Relaxed structures: Al0.3125Ga0.6875N/Al0.125Ga0.875N on GaN(0001)

Each layer is strained to the substrate's lattice, and an alloy is one quasirandom cell.

A superlattice of the two layers (Al10Ga38N48), relaxed in r2SCAN:
96
Lattice="6.364 0 0 -3.182 5.5114 0 0 0 30.7566" pbc="T T T"
N -0.036 1.818 0.642
N -1.585 4.592 0.624
N 1.586 4.633 0.647
N 3.218 1.812 0.654
Ga 3.182 3.673 1.247
Ga 1.588 0.919 1.261
Al 4.776 0.919 1.257
Ga 0.001 3.67 1.265
N 1.557 0.938 3.218
N 4.81 0.939 3.16
N 0 3.634 3.217
N 3.183 3.674 3.196
Al -0.005 1.834 3.808
Ga 3.189 1.832 3.816
Ga -1.589 4.593 3.825
Ga 1.59 4.6 3.812
N -0.003 1.838 5.706
N 3.183 1.836 5.772
N -1.59 4.592 5.775
N 1.588 4.594 5.763
Ga 1.581 0.923 6.389
Ga 4.782 0.92 6.391
Ga 0.002 3.665 6.396
Ga 3.179 3.676 6.399
N 1.552 0.903 8.348
N 4.811 0.899 8.342
N 0.002 3.67 8.366
N 3.179 3.713 8.356
Al -0.003 1.837 8.933
Ga 3.184 1.834 8.939
Al -1.59 4.593 8.921
Al 1.588 4.597 8.932
N -0.037 1.817 10.822
N -1.589 4.596 10.807
N 1.587 4.637 10.827
N 3.216 1.815 10.889
Ga 1.579 0.918 11.468
Al 4.782 0.917 11.464
Ga 0 3.672 11.455
Ga 3.18 3.684 11.457
N 1.552 0.937 13.423
N 4.816 0.937 13.366
N 0.002 3.634 13.409
N 3.183 3.681 13.402
Al -0.005 1.838 14.016
Ga 3.19 1.833 14.004
Ga -1.585 4.592 14.03
Ga 1.588 4.6 14.022
N -0.003 1.879 15.918
N 3.185 1.837 15.951
N -1.556 4.574 15.981
N 1.556 4.577 15.976
Ga 1.584 0.924 16.57
Ga 4.78 0.923 16.577
Al 0.001 3.668 16.567
Ga 3.182 3.676 16.583
N 1.589 0.921 18.522
N 4.775 0.92 18.526
N 0.001 3.671 18.465
N 3.182 3.674 18.533
Ga 0.001 1.845 19.148
Ga -1.582 4.59 19.143
Ga 1.582 4.589 19.146
Ga 3.181 1.835 19.156
N 0 1.84 21.095
N 3.182 1.834 21.111
N -1.586 4.593 21.099
N 1.586 4.593 21.101
Ga 1.586 0.919 21.738
Ga 4.778 0.919 21.737
Ga 0 3.672 21.74
Ga 3.182 3.677 21.726
N 1.552 0.936 23.698
N 4.811 0.937 23.697
N -0.001 3.633 23.692
N 3.182 3.678 23.676
Al 0 1.84 24.306
Ga 3.182 1.836 24.296
Ga -1.588 4.591 24.312
Ga 1.587 4.591 24.309
N 3.182 1.838 26.242
N 0 1.88 26.207
N -1.556 4.573 26.268
N 1.556 4.572 26.264
Ga 1.584 0.923 26.861
Ga 4.78 0.921 26.857
Al 0.001 3.667 26.859
Ga 3.18 3.675 26.874
N 1.589 0.922 28.815
N 4.775 0.918 28.806
N 0.003 3.668 28.759
N 3.18 3.671 28.826
Ga -0.003 1.841 29.443
Ga 3.186 1.832 29.45
Ga -1.582 4.589 29.428
Ga 1.583 4.592 29.441
